Relaxed structures: Pt3B

In Pt3B, one B atom in 8 was replaced by Al or Ga. All runs used one cell of 32 atoms, in which the atoms and the lattice relaxed.

Pt3B (P2221), relaxed in r2SCAN:
{"group": "P222_1", "cell": {"a": 3.829, "b": 7.265, "c": 3.964}, "sites": [["B", "2c", 0, 0.2166, 0.75], ["Pt", "2a", 0.2614, 0, 0], ["Pt", "2c", 0, 0.3477, 0.25], ["Pt", "2d", 0.5, 0.3524, 0.75]]}

Pt3B (P2221), relaxed in PBEsol:
{"group": "P222_1", "cell": {"a": 3.818, "b": 7.193, "c": 3.949}, "sites": [["B", "2c", 0, 0.2172, 0.75], ["Pt", "2a", 0.2633, 0, 0], ["Pt", "2c", 0, 0.348, 0.25], ["Pt", "2d", 0.5, 0.3537, 0.75]]}

Al substituting for B in Pt3B (P2221), 1 in 8, relaxed in r2SCAN:
32
Lattice="0.0996 0 -8.0122 0.0498 -7.3207 -4.0061 -7.6554 0 -3.9096" pbc="T T T"
Pt -4.601 -7.302 -12.101
Pt -1.132 -7.123 -11.825
B -7.529 -5.686 -10.964
B -3.716 -5.703 -10.968
B 0.097 -5.686 -10.973
Pt -5.576 -4.642 -10.999
Pt -3.716 -2.54 -10.968
Pt -1.855 -4.642 -10.937
Pt -6.299 -7.123 -10.112
Pt -6.644 -0.036 -9.962
Pt -2.83 -7.302 -9.836
Pt 0.112 -4.748 -9.014
B -3.714 -1.615 -8.983
Pt -3.791 -4.822 -8.91
Pt -1.887 -2.67 -8.934
Pt -5.632 -2.582 -8.944
B -3.765 -5.808 -6.962
Pt -1.823 -4.804 -6.995
Pt -7.584 -2.638 -7.003
Pt -3.765 -2.549 -6.962
Pt -5.708 -4.804 -6.93
Pt 0.053 -2.638 -6.921
Pt 0.062 -4.86 -5.008
Pt -3.74 -4.822 -5.015
Pt -5.644 -2.67 -4.991
Pt -1.899 -2.582 -4.981
B 0.062 -1.616 -5.008
B -3.817 -1.615 -4.942
Pt -0.887 -0.036 -3.963
Pt -4.872 -0.065 -3.892
Pt -2.759 -0.065 -2.02
Al 0.012 -1.336 -1.002

Al substituting for B in Pt3B (P2221), 1 in 8, relaxed in PBEsol:
32
Lattice="0.1224 0 -8.0071 0.0612 -7.2227 -4.0036 -7.6136 0 -3.8848" pbc="T T T"
Pt -4.516 -7.19 -12.143
Pt -1.205 -7.034 -11.784
B -3.669 -5.62 -10.95
B 0.108 -5.627 -10.985
Pt -5.52 -4.567 -10.994
Pt -3.669 -2.522 -10.95
B -7.446 -5.627 -10.916
Pt -1.818 -4.567 -10.907
Pt -6.134 -7.034 -10.117
Pt -6.61 -0.048 -9.942
Pt -2.822 -7.19 -9.758
Pt 0.138 -4.708 -9.008
B -3.665 -1.615 -8.98
Pt -3.76 -4.738 -8.884
Pt -5.594 -2.57 -8.916
Pt -1.827 -2.622 -8.915
Pt -1.784 -4.735 -6.991
Pt -7.541 -2.598 -6.95
B -3.73 -5.717 -6.947
Pt -5.677 -4.735 -6.903
Pt 0.081 -2.598 -6.943
Pt -3.73 -2.514 -6.947
Pt 0.076 -4.817 -5.004
Pt -3.701 -4.738 -5.009
Pt -5.633 -2.622 -4.978
Pt -1.867 -2.57 -4.978
B 0.076 -1.625 -5.004
B -3.796 -1.615 -4.914
Pt -0.85 -0.048 -3.952
Pt -4.865 -0.072 -3.839
Pt -2.718 -0.072 -2.047
Al 0.015 -1.206 -1.001

Ga substituting for B in Pt3B (P2221), 1 in 8, relaxed in r2SCAN:
32
Lattice="0.1026 0 -8.0161 0.0513 -7.3326 -4.0081 -7.6603 0 -3.9087" pbc="T T T"
Pt -4.597 -7.31 -12.101
Pt -1.124 -7.119 -11.823
B -7.535 -5.691 -10.965
B -3.715 -5.711 -10.972
B 0.105 -5.691 -10.98
Pt -5.572 -4.651 -11.001
Pt -3.715 -2.539 -10.972
Pt -1.857 -4.651 -10.944
Pt -6.306 -7.119 -10.122
Pt -6.641 -0.035 -9.957
Pt -2.832 -7.31 -9.843
Pt 0.115 -4.764 -9.018
B -3.71 -1.615 -8.984
Pt -3.789 -4.829 -8.909
Pt -1.901 -2.695 -8.933
Pt -5.625 -2.58 -8.95
B -3.766 -5.821 -6.964
Pt -1.823 -4.817 -6.995
Pt -7.581 -2.657 -7.023
Pt -3.766 -2.548 -6.964
Pt -5.709 -4.817 -6.934
Pt 0.049 -2.657 -6.906
Pt -3.743 -4.829 -5.02
Pt 0.064 -4.849 -5.01
Pt -5.631 -2.695 -4.996
Pt -1.907 -2.58 -4.979
B 0.064 -1.616 -5.01
B -3.822 -1.615 -4.945
Pt -0.891 -0.035 -3.972
Pt -4.873 -0.063 -3.895
Pt -2.761 -0.063 -2.017
Ga 0.013 -1.35 -1.002

Ga substituting for B in Pt3B (P2221), 1 in 8, relaxed in PBEsol:
32
Lattice="0.1204 0 -8.0041 0.0602 -7.2393 -4.002 -7.6231 0 -3.8854" pbc="T T T"
Pt -4.532 -7.207 -12.115
Pt -1.171 -7.037 -11.781
B 0.116 -5.629 -10.977
Pt -5.528 -4.58 -10.985
B -7.468 -5.629 -10.917
B -3.676 -5.631 -10.947
Pt -1.824 -4.58 -10.909
Pt -3.676 -2.521 -10.947
Pt -6.181 -7.037 -10.114
Pt -6.606 -0.041 -9.931
Pt -2.82 -7.207 -9.78
Pt 0.135 -4.717 -9.005
B -3.673 -1.61 -8.973
Pt -3.763 -4.753 -8.884
Pt -1.856 -2.654 -8.907
Pt -5.592 -2.568 -8.921
Pt -1.795 -4.748 -6.984
Pt -7.54 -2.618 -6.976
B -3.736 -5.737 -6.945
Pt -5.678 -4.748 -6.907
Pt 0.067 -2.618 -6.914
Pt -3.736 -2.517 -6.945
Pt -3.71 -4.753 -5.006
Pt 0.075 -4.804 -5.003
Pt -5.617 -2.654 -4.983
Pt -1.881 -2.568 -4.97
B 0.075 -1.615 -5.003
B -3.799 -1.61 -4.918
Pt -0.867 -0.041 -3.96
Pt -4.863 -0.068 -3.854
Pt -2.73 -0.068 -2.033
Ga 0.015 -1.261 -1.001
